Relaxed structures from a DFT study of interstitial O in a stack of amorphous HfO2 between TiN(001) electrodes

They can include metastable forms and reference structures, such as a clean host or a free molecule. Learned potentials proposed many of the starting structures, and made any amorphous part.

A periodic cell (Hf53N65O107Ti65), relaxed in r2SCAN:
290
Lattice="10.79 0 0 0 10.79 0 -0.3902 -0.1193 27.2244" pbc="T T T"
N 0.318 0.296 0.036
Ti 2.408 0.681 0.006
N 4.483 1.149 0.028
Ti 10.682 2.292 0.047
Ti 8.17 4.052 0.048
Ti 1.614 4.927 0.021
N 7.779 6.14 0.034
N 1.152 6.929 0.005
Ti 3.247 7.346 0.012
Ti 6.53 1.665 0.051
N 8.626 1.975 0.05
Ti 9.855 6.538 0.068
Ti 7.328 8.131 0.052
Ti 0.758 9.014 0.085
Ti 4.875 9.874 0.061
Ti 9.067 10.76 0.099
Ti 1.993 2.753 2.031
Ti 3.651 5.308 2.049
Ti 2.821 9.443 2.019
Ti 0.315 0.308 2.132
N 2.398 0.704 2.095
Ti 4.468 1.139 2.111
N 6.538 1.567 2.126
Ti 8.609 1.963 2.134
N 10.68 2.367 2.086
N 4.057 3.217 2.075
Ti 6.127 3.637 2.059
N 8.201 4.049 2.119
Ti 10.282 4.453 2.053
N 1.574 4.868 2.076
N 5.734 5.719 2.055
Ti 7.801 6.139 2.122
N 9.871 6.535 2.13
Ti 1.163 6.949 2.113
N 3.238 7.377 2.075
Ti 5.322 7.79 2.103
N 7.379 8.207 2.113
Ti 9.445 8.605 2.069
N 0.742 9.02 2.143
N 4.884 9.863 2.127
Ti 6.948 10.295 2.059
N 9.032 10.69 2.143
N 1.84 2.59 4.002
N 3.794 5.487 4.026
Ti 1.519 4.885 4.098
N 4.462 1.169 4.246
N 8.614 1.965 4.244
Ti 10.677 2.366 4.208
Ti 4.066 3.214 4.165
N 6.115 3.635 4.21
Ti 8.22 4.048 4.216
N 10.297 4.459 4.221
Ti 5.741 5.724 4.204
N 7.805 6.129 4.23
N 1.164 6.926 4.23
Ti 3.234 7.399 4.212
N 5.325 7.806 4.209
Ti 7.404 8.219 4.233
N 9.459 8.616 4.242
Ti 0.729 9.02 4.237
N 2.816 9.442 4.232
Ti 4.898 9.868 4.237
N 6.959 10.275 4.237
N 0.307 0.289 4.258
Ti 2.394 0.691 4.257
Ti 6.55 1.551 4.265
Ti 9.87 6.544 4.263
Ti 9.02 10.675 4.267
O 2.757 4.061 5.265
N 8.213 4.04 6.348
N 5.71 5.707 6.31
N 3.235 7.355 6.322
Ti 5.323 7.79 6.31
N 7.396 8.198 6.345
Ti 0.319 0.331 6.38
N 2.383 0.762 6.376
Ti 4.472 1.137 6.411
N 6.561 1.543 6.364
Ti 8.623 1.972 6.365
N -0.084 2.395 6.388
Ti 1.939 2.801 6.426
Ti 6.154 3.625 6.355
Ti 10.28 4.466 6.38
Ti 3.671 5.283 6.419
Ti 7.8 6.12 6.362
N 9.867 6.543 6.371
Ti 1.133 6.964 6.354
Ti 9.473 8.619 6.396
N 0.736 9.039 6.361
Ti 2.804 9.454 6.435
N 4.894 9.857 6.355
Ti 6.97 10.254 6.399
N 9.037 10.688 6.391
N 4.234 3.113 6.526
N 1.401 5 6.654
Ti 3.235 7.353 8.319
Ti 2.347 0.766 8.447
Ti 6.575 1.529 8.421
N 6.156 3.624 8.417
Ti 8.211 3.978 8.419
Ti 5.747 5.736 8.382
Ti 9.927 6.538 8.445
N 5.317 7.791 8.421
Ti 7.379 8.22 8.406
Ti 0.722 9.018 8.418
Ti 4.941 9.794 8.411
N 8.591 1.948 8.537
N 1.947 2.813 8.468
Ti 4.1 3.292 8.466
N 10.255 4.459 8.485
N 3.646 5.329 8.549
N 7.812 6.11 8.495
N 1.15 7.007 8.468
Ti 9.033 10.689 8.475
N 0.318 0.333 8.587
N 4.458 1.165 8.583
Ti 10.649 2.422 8.553
Ti 1.459 4.88 8.597
N 9.486 8.614 8.574
N 2.834 9.422 8.559
N 6.968 10.233 8.586
O 5.744 5.764 10.438
O 10.386 2.289 10.537
O 8.187 4.033 10.474
O 7.642 8.133 10.493
O 0.755 9.227 10.543
O 2.444 0.579 10.649
O 6.54 1.284 10.6
O 4.087 3.344 10.64
O 1.693 5.204 10.632
Hf 7.707 5.969 10.641
O 9.839 6.486 10.62
Hf 4.452 1.405 10.741
Hf 2.839 9.258 10.679
O 4.8 10.044 10.659
O 9.004 10.64 10.715
Hf 3.792 5.354 10.751
O 3.438 7.392 11.142
Hf 0.305 0.575 11.222
Hf 9.723 8.493 11.181
Hf 8.317 2.206 11.266
Hf 6.785 9.871 11.269
Hf 0.537 5.586 12.208
O 5.714 8.466 12.548
O 7.641 6.112 12.695
O 8.334 9.002 12.654
O 1.283 1.371 12.809
O 4.174 1.625 12.802
O 9.585 1.557 12.832
O 7.219 3.024 12.767
O 4.22 5.418 12.831
O 10.487 7.407 12.802
O 2.632 9.271 12.84
O -0.108 9.919 12.813
O 6.974 0.256 12.959
O 9.999 4.316 12.987
O 1.879 3.998 13.085
Hf 3.98 7.498 13.286
O 1.87 6.605 13.543
Hf 3.788 3.596 13.709
Hf 2.783 0.431 13.759
Hf 7.193 7.769 13.821
Hf 8.959 10.65 13.82
Hf 7.779 4.472 13.883
Hf 0.383 2.85 13.976
Hf 0.829 8.463 14.147
O 5.472 7.174 14.696
O 4.427 10.282 14.73
Hf 6.092 0.728 14.779
O 2.445 2.189 14.852
O 7.374 9.396 15.024
O 6.248 4.7 15.098
O 8.04 1.167 15.183
O 5.005 2.354 15.152
O 2.941 7.894 15.187
O 1.744 10.148 15.186
O 9.931 9.568 15.322
O 8.954 3.857 15.388
O 0.579 4.626 15.445
O 8.176 6.537 15.368
O -0.094 1.532 15.504
O 3.441 4.521 15.494
Hf 2.045 5.979 15.617
O 0.295 7.163 15.811
Hf 9.745 5.505 16.417
Hf 6.207 6.203 16.399
Hf 3.767 9.408 16.46
Hf 3.538 2.609 16.617
O 6.19 -0.043 16.738
Hf 9.031 2.282 16.663
Hf 0.405 10.62 16.662
Hf 8.014 9.617 16.943
O 3.296 0.661 17.083
O 4.793 7.755 17.128
O 9.334 0.41 17.422
O 7.353 2.408 17.674
O 10.194 3.632 17.71
O 7.683 5.259 17.702
O 2.108 6.368 17.684
O 1.979 9.291 17.716
O 5.02 5.194 17.811
O 7.261 7.866 17.845
O 4.934 2.516 18.05
O 2.366 3.6 17.991
O 10.13 9.094 17.991
O 1.025 1.096 18.124
O 10.059 6.401 18.279
Hf 0.799 7.739 18.525
O 4.489 9.872 18.493
Hf 5.949 0.822 18.676
Hf 6.398 3.849 18.69
O 7.562 10.406 18.855
Hf 3.292 5.226 18.953
Hf 2.677 0.104 19.06
Hf 0.685 2.881 19.126
Hf 5.388 8.092 19.06
Hf 8.317 6.515 19.408
Hf 9.52 10.382 19.599
O 9.741 1.599 19.792
O 3.801 7.044 19.936
O 6.828 2.119 20.078
O 6.385 6.625 20.09
O 0.706 10.045 20.105
O 4.437 1.005 20.196
O 4.697 4.217 20.229
O 7.628 4.542 20.234
O 8.646 8.478 20.189
O 1.958 1.636 20.421
O 2.068 4.363 20.405
O 1.154 7.089 20.39
O 10.345 3.821 20.553
O 5.953 9.337 20.613
O 3.056 9.643 20.76
Hf 8.537 2.806 20.869
O 9.372 6.254 21.191
Hf 3.436 2.846 21.487
Hf 0.449 5.359 21.504
Hf 5.748 5.37 21.679
Hf 1.506 -0.017 21.836
Hf 2.786 7.638 21.766
Hf 7.652 9.063 21.841
Hf 4.716 10.442 21.812
O 9.059 10.62 21.782
O 3.293 0.96 22.554
O 6.654 7.239 22.641
O 4.978 3.502 22.692
O 4.167 6.169 22.658
O 8.406 2.366 22.776
O 1.717 6.236 22.828
O 4.268 8.669 22.78
O 2.219 3.548 22.944
O 1.702 9.109 22.91
O 0.53 1.216 23.034
O 7.095 4.778 23.002
O 6.441 10.382 22.95
O 10.074 4.8 23.104
Hf 8.548 6.199 23.057
O 8.997 8.206 23.095
Hf 9.429 0.988 23.584
Hf 2.96 5.229 24.301
Hf 5.176 7.555 24.298
Hf 5.943 3.588 24.593
Hf 1.723 2.382 24.664
O 8.567 10.515 24.95
O 10.344 2.298 25.044
O 5.135 5.553 24.974
O 9.254 6.386 25.043
O 3.091 7.254 24.972
Hf 2.328 9.269 24.951
O 2.129 0.495 25.13
O 6.118 1.61 25.058
O 3.614 3.3 25.083
Hf 9.842 4.315 25.09
O 1.192 4.564 25.136
O 6.948 8.28 25.108
Hf 9.211 8.472 25.109
O 4.549 9.542 25.116
Hf 6.4 10.444 25.059
O 7.863 3.886 25.228
O 0.342 8.925 25.201
N 1.601 2.622 27.028
N 5.733 3.556 27.04
N 3.249 5.187 27.14
N 2.436 9.289 27.113
Ti 3.687 3.078 27.18
N 9.901 4.325 27.189
Ti 5.325 5.593 27.213
N 4.929 7.653 27.171
N 9.042 8.512 27.21
N 6.568 10.205 27.172
